Relaxed structures from a DFT study of these cases:
- Mo(CO)6 adsorbed on a full inhibitor layer of 1-octanethiol (bound by OctSH → C8H17S* + ½ H2; 5.9 per nm²) on bare Mo(110)
- the reaction [C8H17S]* + Mo(CO)6 → [C8H17S]Mo(CO)5* + CO at a full inhibitor layer of 1-octanethiol (bound by OctSH → C8H17S* + ½ H2; 5.9 per nm²) on bare Mo(110)
- the reaction Mo(CO)6 → Mo(CO)5* + CO* at a full inhibitor layer of 1-octanethiol (bound by OctSH → C8H17S* + ½ H2; 5.9 per nm²) on bare Mo(110)
- Mo(CO)6 adsorbed on a full inhibitor layer of 1-octanethiol (bound by OctSH → C8H17S* + ½ H2; 5.9 per nm²), less one molecule per cell, on bare Mo(110)
- the reaction [C8H17S]* + Mo(CO)6 → [C8H17S]Mo(CO)5* + CO at a full inhibitor layer of 1-octanethiol (bound by OctSH → C8H17S* + ½ H2; 5.9 per nm²), less one molecule per cell, on bare Mo(110)
- the reaction Mo(CO)6 → Mo(CO)5* + CO* at a full inhibitor layer of 1-octanethiol (bound by OctSH → C8H17S* + ½ H2; 5.9 per nm²), less one molecule per cell, on bare Mo(110)

They can include metastable forms and reference structures, such as a clean host or a free molecule. Learned potentials proposed many of the starting structures, and made any amorphous part.

A slab (C77H153Mo89O5S9), relaxed in r2SCAN+rVV10 with the first 44 atoms held:
333
Lattice="12.9631 0 0 -6.1003 11.8623 0 0 0 37.5" pbc="T T F"
Mo 6.482 0 6
Mo 9.15 0.539 6
Mo 11.819 1.078 6
Mo 1.525 1.618 6
Mo 4.194 2.157 6
Mo 6.863 2.696 6
Mo 9.532 3.235 6
Mo -0.762 3.774 6
Mo 1.906 4.314 6
Mo 4.575 4.853 6
Mo 7.244 5.392 6
Mo -3.05 5.931 6
Mo -0.381 6.47 6
Mo 2.288 7.01 6
Mo 4.957 7.549 6
Mo 7.625 8.088 6
Mo -2.669 8.627 6
Mo 0 9.166 6
Mo 2.669 9.706 6
Mo 5.338 10.245 6
Mo -4.957 10.784 6
Mo -2.288 11.323 6
Mo 0 0 8.223
Mo 2.669 0.539 8.223
Mo 5.338 1.078 8.223
Mo 8.007 1.618 8.223
Mo 10.676 2.157 8.223
Mo 0.381 2.696 8.223
Mo 3.05 3.235 8.223
Mo 5.719 3.774 8.223
Mo 8.388 4.314 8.223
Mo -1.906 4.853 8.223
Mo 0.763 5.392 8.223
Mo 3.431 5.931 8.223
Mo 6.1 6.47 8.223
Mo 8.769 7.01 8.223
Mo -1.525 7.549 8.223
Mo 1.144 8.088 8.223
Mo 3.813 8.627 8.223
Mo 6.482 9.166 8.223
Mo -3.813 9.706 8.223
Mo -1.144 10.245 8.223
Mo 1.525 10.784 8.223
Mo 4.194 11.323 8.223
Mo 9.123 0.556 10.399
Mo 4.198 2.158 10.421
Mo 6.833 2.751 10.403
Mo -3.027 5.911 10.393
Mo -0.405 6.458 10.41
Mo 4.975 7.546 10.427
Mo 7.632 8.073 10.44
Mo -2.689 8.637 10.4
Mo 2.645 9.721 10.443
Mo 5.311 10.281 10.407
Mo -2.316 11.31 10.436
Mo 0.376 11.834 10.421
Mo 11.824 1.081 10.491
Mo 1.531 1.609 10.505
Mo 9.577 3.242 10.47
Mo -0.764 3.748 10.508
Mo 1.893 4.323 10.462
Mo 7.24 5.369 10.473
Mo 2.299 7.017 10.484
Mo 0.012 9.169 10.469
Mo -4.94 10.806 10.507
Mo 4.565 4.861 10.565
Mo 5.354 1.038 12.5
Mo 7.977 1.611 12.453
Mo 8.823 6.973 12.523
Mo -1.474 7.494 12.511
Mo 6.476 9.186 12.498
Mo 8.421 4.366 12.614
Mo 0.815 5.393 12.565
Mo 1.107 8.097 12.625
Mo 3.795 8.583 12.631
Mo -1.169 10.184 12.589
Mo 4.246 11.26 12.588
Mo 2.73 0.567 12.666
Mo 10.555 2.061 12.732
Mo 0.328 2.646 12.684
Mo 5.689 3.691 12.743
Mo 3.486 5.975 12.722
Mo 1.555 10.878 12.729
Mo 2.968 3.226 12.757
Mo -1.901 4.849 12.839
Mo -3.71 9.658 12.79
Mo -6.026 11.832 12.83
Mo 6.17 6.438 12.9
C 7.373 7.964 13.885
O 8.674 8.11 14.274
S 8.947 0.727 14.411
S 4.452 2.222 14.401
C 2.892 8.14 14.357
S -1.22 3.198 14.507
S 2.183 4.833 14.476
S 7.006 4.754 14.495
S 0.202 9.906 14.505
S 5.56 10.769 14.535
S -4.284 11.275 14.554
S -1.116 6.583 14.653
Mo 5.516 8.359 15.116
O 2.206 7.943 15.311
H 8.752 2.742 15.59
H 7.301 1.767 15.762
H 3.341 0.593 15.906
H 11.322 0.835 15.861
C 8.383 1.761 15.887
C 4.92 6.691 15.862
H -3.087 7.375 15.861
H -1.743 8.506 15.899
C -2.021 7.457 16.038
H 0.402 11.825 15.954
H 4.459 3.804 16.132
H 0.447 4.784 16.05
H 1.357 6.285 16.089
C 0.01 10.819 16.096
C 5.181 11.639 16.109
C 2.373 0.183 16.157
C 4.197 2.752 16.179
C 1.437 5.205 16.176
H -1.07 10.89 16.237
H 1.668 1.009 16.294
H 3.119 2.682 16.305
C -1.597 3.509 16.304
H 8.227 6.346 16.345
C 7.026 8.462 16.287
H 4.144 11.347 16.264
H 10.311 3.283 16.438
H -1.488 4.59 16.353
C 7.033 4.582 16.357
H 7.273 3.547 16.539
O 4.408 5.887 16.538
H 6.019 4.752 16.685
C 4.382 8.803 16.682
O 7.988 8.54 16.937
H 0.31 2.797 17.01
C 7.988 5.546 17.042
H 5.999 2.004 17.105
H 1.759 10.057 17.088
H 0.361 9.032 17.234
C 0.677 10.082 17.241
H 6.331 10.211 17.181
H 9.92 1.242 17.272
C 8.838 1.329 17.267
C 4.927 2.028 17.294
C -0.731 2.824 17.346
H 8.942 5.05 17.256
H -4.406 10.378 17.337
C 6.021 11.243 17.301
H -6.033 11.837 17.32
H 4.612 0.985 17.361
H 3.122 4.557 17.373
H -0.514 6.838 17.433
C -1.605 6.932 17.395
H -2.693 10.604 17.371
C -3.645 11.145 17.376
H 8.456 0.327 17.481
H 11.931 1.789 17.474
C 2.081 4.804 17.492
H -2.006 5.925 17.527
O 3.799 8.875 17.68
H 1.601 3.909 17.892
H 6.379 6.479 18.137
H 2.462 6.832 18.114
H 8.943 3.249 18.254
C 7.416 6.174 18.321
C 8.488 2.269 18.427
H 7.413 2.449 18.483
C 2.006 5.928 18.528
H 7.96 7.099 18.502
H -3.142 7.959 18.517
H 4.223 11.153 18.496
C 4.654 2.731 18.629
H 5.111 3.728 18.608
H -0.474 4.569 18.585
C -2.07 7.756 18.594
H -1.572 8.732 18.598
C 0.337 10.712 18.586
C 5.288 11.35 18.637
H 0.668 11.757 18.604
C 2.293 0.041 18.692
H 2.936 0.922 18.723
H 3.578 2.91 18.721
C -0.847 3.547 18.69
H 0.961 6.177 18.743
H -0.753 10.756 18.695
H 1.27 0.429 18.761
H 11.053 3.646 18.947
H 11.456 0.512 19.004
H 5.562 9.382 19.476
H 0.942 2.772 19.634
H 6.956 4.443 19.573
H 3.768 5.391 19.637
C 7.499 5.393 19.618
H 10.073 1.535 19.666
H 2.019 9.929 19.687
C 5.796 10.421 19.733
C 8.998 1.702 19.752
H 8.548 5.138 19.803
C 2.696 5.53 19.825
H 0.582 8.932 19.773
C 0.926 9.976 19.782
H -4.052 10.071 19.804
H 6.885 10.483 19.809
H 8.562 0.707 19.906
H 4.654 0.984 19.896
H 6.187 1.804 19.857
C 5.109 1.98 19.876
C -0.129 2.871 19.854
H -2.251 6.026 19.854
H -0.687 6.8 19.931
C -1.764 7.009 19.888
H -2.465 10.777 19.948
C -3.531 11.031 19.911
H -0.499 1.848 19.982
H 2.318 4.549 20.141
H 5.894 6.35 20.701
H 7.39 7.255 20.681
C 6.984 6.239 20.782
H 3.007 7.458 20.751
H 9.268 3.522 20.867
C 8.763 2.557 20.989
C 2.504 6.508 20.975
H 4.074 10.807 20.965
C 4.741 2.729 21.149
H 7.7 2.792 21.101
H 5.205 3.724 21.133
H 0.101 4.641 21.063
H 1.437 6.75 21.074
C 0.544 10.632 21.103
H -0.547 10.744 21.148
C 5.168 10.797 21.069
H 0.941 11.654 21.131
H 1.078 0.03 21.198
H 3.659 2.914 21.159
C -0.321 3.632 21.16
C -2.171 7.716 21.169
H -3.258 7.873 21.177
H -1.72 8.716 21.2
C -3.941 11.701 21.214
H 2.63 0.828 21.278
H -1.396 3.775 21.332
H 5.448 11.833 21.304
H 5.183 8.893 22.08
H 10.353 1.703 22.161
H 1.366 2.818 22.234
H 8.439 5.558 22.205
H 4.081 5.727 22.223
C 7.352 5.702 22.157
C 5.551 9.914 22.245
C 9.277 1.894 22.26
H 6.914 4.707 22.302
C 3.007 5.941 22.297
H 0.562 8.878 22.348
H 2.098 9.715 22.279
H 6.644 9.835 22.305
C 1.013 9.879 22.338
H 8.812 0.905 22.374
H 4.664 1.014 22.45
H 6.214 1.82 22.438
C 5.132 2.006 22.43
C 0.284 2.943 22.376
H -2.204 5.933 22.378
H -0.671 6.774 22.39
C -1.758 6.936 22.411
H -4.032 9.896 22.387
H -0.124 1.927 22.462
H 2.526 4.968 22.469
H -2.505 10.738 22.497
C -3.591 10.898 22.458
H 5.841 6.782 23.239
H 7.381 7.601 23.156
C 6.923 6.615 23.297
H 3.247 7.803 23.344
H 9.512 3.697 23.405
C 9.032 2.717 23.518
C 2.744 6.841 23.495
H 1.673 7.072 23.537
H 3.92 10.54 23.499
H 7.96 2.924 23.615
H 0.44 4.712 23.587
C 5.012 10.456 23.564
C 0.673 10.604 23.635
H 1.15 11.592 23.629
C 4.74 2.776 23.683
H 3.658 2.956 23.667
C 0.019 3.703 23.67
H 5.202 3.771 23.654
C -2.138 7.615 23.718
H -3.223 7.768 23.741
H -1.694 8.618 23.745
H -0.406 10.8 23.661
H 5.377 11.483 23.696
C -4.05 11.567 23.746
H -5.139 11.69 23.716
H 2.464 0.72 23.789
H -1.062 3.841 23.783
H 10.618 1.854 24.718
C 7.288 6.068 24.669
H 5.006 8.602 24.695
C 9.541 2.035 24.779
H 1.663 2.9 24.84
H 6.809 5.101 24.85
H 8.368 5.916 24.755
H 4.254 6.008 24.817
C 3.182 6.223 24.815
C 5.397 9.619 24.776
H 9.056 1.065 24.925
C 0.577 3.011 24.905
C -1.703 6.827 24.946
H 0.578 8.875 24.941
H 6.484 9.545 24.869
H 2.161 9.649 24.896
C 1.085 9.842 24.887
H 4.65 1.081 25.033
H 6.208 1.904 25.023
H 0.156 2.008 25.017
C 5.127 2.063 24.971
H 2.66 5.279 24.995
H -2.157 5.832 24.955
H -0.618 6.686 24.958
H -4.074 9.788 24.988
C -3.653 10.797 24.997
H -2.566 10.691 25.066
H 6.981 6.746 25.468
H 9.354 2.64 25.669
H 2.974 6.887 25.658
H 5.011 10.052 25.701
H 0.353 3.572 25.814
H 0.837 10.399 25.793
H 4.831 2.635 25.853
H -1.986 7.333 25.871
H -3.998 11.296 25.904

A slab (C70H136Mo89O6S8), relaxed in r2SCAN+rVV10 with the first 44 atoms held:
309
Lattice="12.9631 0 0 -6.1003 11.8623 0 0 0 37.5" pbc="T T F"
Mo 6.482 0 6
Mo 9.15 0.539 6
Mo 11.819 1.078 6
Mo 1.525 1.618 6
Mo 4.194 2.157 6
Mo 6.863 2.696 6
Mo 9.532 3.235 6
Mo -0.762 3.774 6
Mo 1.906 4.314 6
Mo 4.575 4.853 6
Mo 7.244 5.392 6
Mo -3.05 5.931 6
Mo -0.381 6.47 6
Mo 2.288 7.01 6
Mo 4.957 7.549 6
Mo 7.625 8.088 6
Mo -2.669 8.627 6
Mo 0 9.166 6
Mo 2.669 9.706 6
Mo 5.338 10.245 6
Mo -4.957 10.784 6
Mo -2.288 11.323 6
Mo 0 0 8.223
Mo 2.669 0.539 8.223
Mo 5.338 1.078 8.223
Mo 8.007 1.618 8.223
Mo 10.676 2.157 8.223
Mo 0.381 2.696 8.223
Mo 3.05 3.235 8.223
Mo 5.719 3.774 8.223
Mo 8.388 4.314 8.223
Mo -1.906 4.853 8.223
Mo 0.763 5.392 8.223
Mo 3.431 5.931 8.223
Mo 6.1 6.47 8.223
Mo 8.769 7.01 8.223
Mo -1.525 7.549 8.223
Mo 1.144 8.088 8.223
Mo 3.813 8.627 8.223
Mo 6.482 9.166 8.223
Mo -3.813 9.706 8.223
Mo -1.144 10.245 8.223
Mo 1.525 10.784 8.223
Mo 4.194 11.323 8.223
Mo 11.795 1.096 10.421
Mo 1.535 1.598 10.429
Mo 4.186 2.158 10.444
Mo 6.843 2.712 10.441
Mo 9.551 3.225 10.446
Mo 1.877 4.34 10.435
Mo 9.89 5.962 10.435
Mo 2.303 6.984 10.431
Mo 4.959 7.563 10.449
Mo -2.648 8.618 10.441
Mo 2.651 9.713 10.448
Mo 5.347 10.232 10.45
Mo -2.31 11.338 10.43
Mo 0.402 11.839 10.432
Mo 9.153 0.535 10.466
Mo -0.772 3.784 10.458
Mo 4.599 4.853 10.49
Mo 7.228 5.38 10.475
Mo -0.406 6.475 10.469
Mo 7.618 8.084 10.491
Mo 0.017 9.165 10.452
Mo -4.948 10.785 10.452
Mo 3.009 3.217 12.544
Mo 12.956 0.009 12.555
Mo 5.365 1.02 12.564
Mo 7.992 1.596 12.566
Mo 0.364 2.668 12.56
Mo 8.4 4.33 12.586
Mo -1.906 4.888 12.628
Mo 3.419 5.933 12.64
Mo 8.857 7.04 12.598
Mo 1.176 8.07 12.578
Mo 3.818 8.599 12.6
Mo -3.793 9.677 12.611
Mo -1.136 10.258 12.552
Mo 4.206 11.309 12.577
Mo 2.672 0.543 12.747
Mo 5.666 3.693 12.746
Mo 0.803 5.384 12.714
Mo 6.11 6.464 12.73
Mo -1.524 7.536 12.672
Mo 6.513 9.168 12.708
Mo 10.644 2.138 12.761
Mo 1.537 10.774 12.755
S 4.141 2.106 14.328
S 9.271 0.747 14.411
S -0.938 3.581 14.37
S 6.991 4.911 14.404
S 0.082 9.281 14.351
S -4.808 11.037 14.368
S 5.195 8.14 14.515
S 2.262 5.304 14.701
H 2.549 7.547 15.627
H 5.461 10.146 15.799
H 9.361 5.286 15.932
H 9.357 2.467 16.046
H 1.278 0.807 16.069
C 4.125 2.443 16.14
C -0.843 4.105 16.149
H -0.653 5.179 16.07
C 2.295 6.575 16.059
C 5.307 9.107 16.102
C -4.794 11.578 16.135
C 9.295 1.381 16.17
H 4.118 3.534 16.195
C 7.276 4.904 16.233
C -0.051 9.312 16.202
H 8.437 6.709 16.346
H 6.225 2.1 16.353
H 1.172 3.439 16.418
H 2.061 9.613 16.449
H -0.999 9.813 16.413
H -2.682 11.404 16.415
H 11.372 0.954 16.485
H 3.166 2.076 16.516
H 7.342 3.85 16.512
H 1.286 6.624 16.48
H -0.135 8.266 16.507
H 8.317 1.132 16.589
H -1.844 3.961 16.564
C 8.553 5.646 16.581
H 4.3 6.121 16.628
H 7.367 8.75 16.567
H 4.314 9.02 16.552
H 1.101 11.069 16.634
H -5.737 11.236 16.567
H 6.391 5.34 16.705
H 5.238 0.763 16.908
C 5.3 1.858 16.889
H -3.586 9.99 16.932
C 1.124 9.999 16.869
C -3.602 11.087 16.921
C 10.422 0.836 17.021
C 0.227 3.417 16.972
C 6.385 8.587 17.027
H -0.036 2.367 17.131
C 3.304 6.09 17.087
H 6.274 7.502 17.137
H 4.177 11.623 17.172
H 3.099 5.033 17.295
H -1.968 6.046 17.865
C 8.927 5.463 18.049
H 0.681 5.166 18.133
H 10.717 2.605 18.217
H 5.374 3.517 18.247
H 9.134 4.401 18.241
H 2.456 0.869 18.304
C 5.325 2.422 18.305
C 0.385 4.125 18.315
H -3.045 7.359 18.29
H 3.545 7.89 18.267
H 6.432 10.32 18.313
C -3.656 11.635 18.342
C 10.477 1.546 18.374
C 3.32 6.829 18.418
C 6.328 9.234 18.407
C 1.093 9.769 18.376
C -2.837 6.299 18.484
H 1.069 8.688 18.562
H 7.423 2.194 18.721
H 8.065 5.714 18.684
H 3.209 10.027 18.715
H 9.48 1.531 18.83
H 4.372 2.191 18.798
H 2.376 3.447 18.788
H -0.591 4.179 18.814
H 5.334 9.07 18.841
H 0.154 10.158 18.789
H -4.618 11.365 18.794
H -1.57 11.453 18.823
H 12.47 0.916 18.916
H 5.331 6.259 18.94
H 2.319 6.795 18.868
H 8.381 8.876 18.942
H 2.259 11.462 19.044
C 2.261 10.371 19.148
H 6.441 0.828 19.228
C 6.463 1.924 19.179
C 1.387 3.482 19.263
H -2.53 10.061 19.291
C -2.535 11.159 19.25
C 11.467 0.947 19.364
C 4.327 6.216 19.386
C 7.384 8.702 19.365
H 1.102 2.44 19.452
H 4.1 5.149 19.505
H 7.279 7.613 19.452
H 5.09 11.769 19.566
H -0.407 6.641 19.868
C -2.495 6.107 19.956
H -2.303 5.042 20.149
H -1.471 7.989 20.219
H 1.778 5.266 20.398
C -1.302 6.925 20.437
H -1.15 2.758 20.478
H 6.443 3.596 20.527
H 3.45 0.962 20.6
C 6.383 2.502 20.585
C 1.479 4.228 20.588
H 9.59 6.36 20.564
H 4.584 7.941 20.647
C 2.195 9.98 20.617
C 11.516 1.721 20.676
H 2.177 8.886 20.684
C 7.307 9.327 20.75
H 7.414 10.415 20.663
C -2.664 11.729 20.656
C 4.355 6.875 20.757
H 5.396 2.274 21.007
H 0.477 4.287 21.031
H 1.235 10.314 21.031
H 10.504 1.778 21.095
H 8.444 2.253 21.145
H 4.288 10.181 21.089
H -3.648 11.464 21.063
H 3.443 3.559 21.164
H 3.351 6.833 21.197
H 6.307 9.162 21.169
H -0.6 11.532 21.214
H 0.498 1.044 21.305
H 6.359 6.286 21.279
H -3.611 8.946 21.308
C 7.453 1.988 21.534
C 3.32 10.508 21.493
H 3.338 11.604 21.463
H 7.419 0.891 21.564
C 2.435 3.609 21.597
C -1.584 11.261 21.616
C -0.518 1.116 21.717
C 5.352 6.238 21.717
C 8.347 8.79 21.722
H -1.594 10.164 21.674
H 2.14 2.571 21.796
H 5.124 5.17 21.824
H 8.229 7.703 21.82
H 12.131 0.088 21.93
C -1.04 6.746 21.928
H 1.085 7.167 21.925
H -0.921 5.677 22.138
H 0.083 8.574 22.268
C 0.178 7.499 22.438
H -1.93 7.062 22.482
H 2.765 5.418 22.703
H -0.161 2.936 22.806
H 4.377 1.08 22.938
C 7.301 2.54 22.945
H 7.387 3.632 22.908
C 2.483 4.381 22.909
C 3.192 10.038 22.937
C -0.478 1.908 23.018
H 5.552 7.967 22.968
H 3.184 8.942 22.954
H -4.619 10.517 22.996
C -1.733 11.849 23.012
C 5.37 6.895 23.091
C -4.703 9.43 23.1
H 6.291 2.324 23.307
H 1.474 4.428 23.333
O 9.839 4.756 23.279
H 2.216 10.348 23.329
H 11.468 1.984 23.42
H -2.717 11.584 23.414
H 4.448 3.695 23.505
H 4.376 6.811 23.545
H 0.331 7.343 23.509
H 7.265 9.247 23.52
H 5.281 10.248 23.472
H 9.337 2.162 23.575
H 7.407 6.337 23.583
H 0.341 11.636 23.573
H 1.45 1.162 23.663
H -2.64 9.084 23.68
C 4.3 10.561 23.839
C 8.318 1.973 23.921
C 3.443 3.782 23.926
H 4.299 11.653 23.871
H 8.208 0.893 24.031
C 6.41 6.302 24.032
C -0.645 11.385 23.968
C 0.439 1.285 24.061
C -3.649 8.916 24.067
H -0.676 10.302 24.109
H 3.124 2.783 24.23
H -3.763 7.841 24.229
H 6.187 5.257 24.257
H 0.077 0.297 24.357
C 10.222 4.76 24.357
H 3.509 4.395 24.826
H 8.211 2.416 24.914
H 4.196 10.2 24.864
H 0.512 1.897 24.961
H 6.45 6.843 24.979
H -3.715 9.407 25.04
H -0.74 11.852 24.951
O 0.955 4.644 25.833
C -0.181 4.652 25.969
O 10.701 1.522 26.296
C 10.708 2.664 26.302
Mo -2.196 4.719 26.337
C -1.989 6.762 26.397
O -1.8 7.887 26.455
C 8.76 4.816 26.774
O 7.644 4.864 27.015
C -1.798 4.636 28.351
O -1.591 4.576 29.472

A slab (C70H136Mo89O6S8), relaxed in r2SCAN+rVV10 with the first 44 atoms held:
309
Lattice="12.9631 0 0 -6.1003 11.8623 0 0 0 37.5" pbc="T T F"
Mo 6.482 0 6
Mo 9.15 0.539 6
Mo 11.819 1.078 6
Mo 1.525 1.618 6
Mo 4.194 2.157 6
Mo 6.863 2.696 6
Mo 9.532 3.235 6
Mo -0.762 3.774 6
Mo 1.906 4.314 6
Mo 4.575 4.853 6
Mo 7.244 5.392 6
Mo -3.05 5.931 6
Mo -0.381 6.47 6
Mo 2.288 7.01 6
Mo 4.957 7.549 6
Mo 7.625 8.088 6
Mo -2.669 8.627 6
Mo 0 9.166 6
Mo 2.669 9.706 6
Mo 5.338 10.245 6
Mo -4.957 10.784 6
Mo -2.288 11.323 6
Mo 0 0 8.223
Mo 2.669 0.539 8.223
Mo 5.338 1.078 8.223
Mo 8.007 1.618 8.223
Mo 10.676 2.157 8.223
Mo 0.381 2.696 8.223
Mo 3.05 3.235 8.223
Mo 5.719 3.774 8.223
Mo 8.388 4.314 8.223
Mo -1.906 4.853 8.223
Mo 0.763 5.392 8.223
Mo 3.431 5.931 8.223
Mo 6.1 6.47 8.223
Mo 8.769 7.01 8.223
Mo -1.525 7.549 8.223
Mo 1.144 8.088 8.223
Mo 3.813 8.627 8.223
Mo 6.482 9.166 8.223
Mo -3.813 9.706 8.223
Mo -1.144 10.245 8.223
Mo 1.525 10.784 8.223
Mo 4.194 11.323 8.223
Mo 11.795 1.098 10.42
Mo 1.535 1.598 10.428
Mo 4.185 2.157 10.444
Mo 6.842 2.712 10.44
Mo 9.551 3.226 10.446
Mo 1.878 4.342 10.435
Mo 9.89 5.963 10.433
Mo 2.303 6.986 10.433
Mo -2.646 8.619 10.44
Mo 2.652 9.712 10.449
Mo 5.347 10.232 10.45
Mo -2.31 11.338 10.429
Mo 0.402 11.838 10.431
Mo 9.153 0.536 10.464
Mo -0.772 3.785 10.457
Mo 4.6 4.855 10.491
Mo 7.23 5.378 10.475
Mo -0.405 6.476 10.47
Mo 4.96 7.563 10.451
Mo 7.617 8.083 10.493
Mo 0.018 9.166 10.453
Mo -4.949 10.785 10.451
Mo 3.011 3.218 12.542
Mo 12.955 0.013 12.551
Mo 5.364 1.02 12.562
Mo 7.991 1.597 12.563
Mo 0.365 2.669 12.559
Mo 8.399 4.331 12.587
Mo -1.909 4.888 12.627
Mo 3.415 5.932 12.642
Mo 8.855 7.041 12.596
Mo 1.172 8.073 12.582
Mo 3.82 8.6 12.601
Mo -3.787 9.675 12.61
Mo -1.135 10.256 12.555
Mo 4.205 11.311 12.575
Mo 2.668 0.539 12.75
Mo 5.665 3.691 12.743
Mo 0.803 5.385 12.717
Mo 6.107 6.469 12.744
Mo -1.527 7.532 12.666
Mo 6.515 9.176 12.713
Mo 10.644 2.138 12.758
Mo 1.542 10.779 12.756
S 4.115 2.083 14.323
S 9.265 0.745 14.406
S -0.937 3.583 14.367
S 6.988 4.902 14.404
S 0.107 9.309 14.357
S -4.825 11.016 14.363
S 5.201 8.137 14.51
S 2.264 5.308 14.707
H 2.542 7.553 15.629
H 5.435 10.115 15.838
H 9.361 5.272 15.93
H 9.374 2.471 16.035
H 1.232 0.774 16.076
C 4.085 2.408 16.135
C -0.843 4.103 16.148
H -0.653 5.177 16.072
C 2.292 6.581 16.063
C 5.306 9.067 16.119
C -4.817 11.546 16.135
C 9.292 1.386 16.163
H 4.036 3.498 16.196
C 7.277 4.887 16.232
C -0.03 9.345 16.209
H 6.196 2.133 16.327
H 1.17 3.43 16.414
H 8.437 6.692 16.354
H -0.971 9.86 16.415
H -2.7 11.409 16.402
H 11.361 0.927 16.48
H 3.143 2.001 16.51
H 7.346 3.831 16.504
H 1.282 6.627 16.483
H -0.132 8.299 16.513
H 2.085 9.612 16.476
H 8.309 1.156 16.58
H -1.844 3.958 16.562
C 8.553 5.627 16.582
H 4.3 6.149 16.644
H 7.374 8.739 16.57
H 4.317 8.949 16.573
H 1.147 11.083 16.648
H -5.75 11.182 16.57
H 6.392 5.316 16.708
H 5.258 0.767 16.895
C 5.285 1.863 16.873
H -3.574 9.977 16.918
C 1.15 10.013 16.885
C -3.611 11.073 16.912
C 10.409 0.824 17.016
C 0.226 3.411 16.969
C 6.398 8.555 17.033
H -0.04 2.361 17.129
C 3.301 6.103 17.096
H 6.305 7.468 17.135
H 4.146 11.613 17.168
H 3.108 5.043 17.297
H -1.971 6.032 17.87
C 8.928 5.435 18.049
H 0.681 5.161 18.129
H 10.724 2.591 18.208
H 5.32 3.527 18.225
H 9.142 4.373 18.232
H 2.414 0.849 18.301
C 5.307 2.432 18.287
C 0.387 4.119 18.312
H -3.057 7.335 18.302
H 3.503 7.902 18.289
H 6.41 10.281 18.331
C -3.668 11.614 18.335
C 10.475 1.534 18.367
C 3.298 6.836 18.432
C 6.333 9.191 18.418
C 1.101 9.79 18.393
C -2.842 6.276 18.49
H 1.063 8.71 18.584
H 7.415 2.276 18.684
H 8.064 5.675 18.685
H 3.216 10.031 18.747
H 9.479 1.531 18.826
H 4.367 2.172 18.791
H 2.38 3.445 18.784
H -0.588 4.172 18.813
H 0.163 10.191 18.795
H -4.62 11.319 18.793
H -1.574 11.486 18.803
H 12.464 0.894 18.906
H 2.295 6.781 18.876
H -4.566 8.889 18.946
H 5.346 8.999 18.856
H 5.317 6.303 18.965
C 6.469 1.972 19.149
H 2.276 11.475 19.064
H 6.485 0.875 19.196
C 2.268 10.384 19.172
C -2.53 11.166 19.235
C 1.391 3.478 19.259
H -2.494 10.068 19.273
C 11.463 0.931 19.356
H 1.108 2.435 19.446
C 4.311 6.237 19.403
H 7.335 7.589 19.447
C 7.407 8.681 19.37
H 4.104 5.165 19.515
H 5.081 11.754 19.56
H -0.414 6.625 19.877
C -2.5 6.08 19.961
H -2.299 5.016 20.151
H -1.488 7.968 20.223
H 1.773 5.262 20.396
C -1.312 6.905 20.444
H -1.154 2.745 20.461
H 6.402 3.639 20.503
H 3.415 0.963 20.587
C 6.379 2.543 20.557
C 1.478 4.222 20.584
H 9.584 6.324 20.57
C 2.193 10.002 20.644
C -2.667 11.729 20.641
C 11.515 1.708 20.665
H 4.521 7.961 20.675
H 2.164 8.908 20.717
H 7.387 10.384 20.682
C 4.316 6.889 20.778
C 7.314 9.292 20.76
H 5.401 2.281 20.983
H 0.476 4.276 21.027
H 10.504 1.765 21.087
H 8.45 2.365 21.108
H 4.287 10.187 21.114
H 1.236 10.347 21.054
H -3.64 11.436 21.054
H 3.448 3.577 21.169
H 3.31 6.823 21.211
H 6.32 9.092 21.179
H -0.594 11.587 21.182
H 0.501 1.041 21.295
H 6.33 6.348 21.315
H -3.593 8.96 21.307
H 7.475 0.962 21.515
C 7.47 2.06 21.497
C 3.323 10.524 21.516
H 3.351 11.621 21.478
C 2.436 3.607 21.594
C -1.567 11.294 21.594
C -0.514 1.114 21.708
C 5.32 6.271 21.743
C 8.372 8.781 21.727
H -1.549 10.197 21.66
H 2.155 2.563 21.779
H 5.118 5.198 21.841
H 8.28 7.691 21.827
H 12.138 0.088 21.934
C -1.052 6.735 21.936
H 1.071 7.167 21.924
H -0.934 5.667 22.156
H 0.062 8.57 22.264
C 0.164 7.496 22.439
H -1.943 7.056 22.486
H 2.717 5.411 22.723
H -0.175 2.953 22.768
H 4.37 1.12 22.902
C 7.302 2.589 22.915
H 7.354 3.683 22.894
C 2.46 4.364 22.915
C 4.382 0.027 22.987
C -0.476 1.924 22.999
H 5.464 7.997 23.008
H 3.171 8.971 22.989
C 3.194 10.067 22.964
H -4.626 10.51 22.998
C 5.307 6.919 23.122
C -4.685 9.421 23.105
H 6.299 2.336 23.276
H 1.45 4.381 23.335
H 11.472 1.993 23.406
O 9.698 4.951 23.395
H 2.224 10.392 23.357
H -2.694 11.609 23.399
H 9.35 2.283 23.544
H 4.444 3.743 23.525
H 0.321 7.345 23.51
H 7.291 9.215 23.532
H 5.288 10.26 23.486
H 0.365 11.699 23.519
H 1.462 1.202 23.639
H 7.353 6.427 23.64
H 4.31 6.808 23.564
H -2.61 9.113 23.664
C 8.339 2.04 23.88
C 3.429 3.781 23.932
C 4.312 10.584 23.857
C -0.614 11.456 23.937
H 4.322 11.676 23.884
H 8.274 0.953 23.958
C 0.456 1.332 24.046
C 6.352 6.349 24.071
C -3.611 8.934 24.066
H -0.638 10.377 24.108
H 3.148 2.763 24.209
H -3.707 7.859 24.241
H 6.164 5.293 24.278
H 0.101 0.353 24.376
C 10.088 4.89 24.469
H 3.457 4.378 24.846
H 5.408 0.088 24.908
H 0.538 1.972 24.928
H 8.21 2.45 24.884
H 4.211 10.227 24.884
H 6.354 6.878 25.026
H -3.675 9.434 25.033
O 0.826 4.996 25.745
C -0.291 4.881 25.964
O 10.821 1.55 26.206
C 10.763 2.689 26.265
Mo -2.284 4.736 26.431
C -2.274 6.775 26.691
C 8.686 4.653 26.918
O -2.217 7.9 26.882
O 7.573 4.613 27.173
C -1.785 4.535 28.413
O -1.506 4.418 29.514
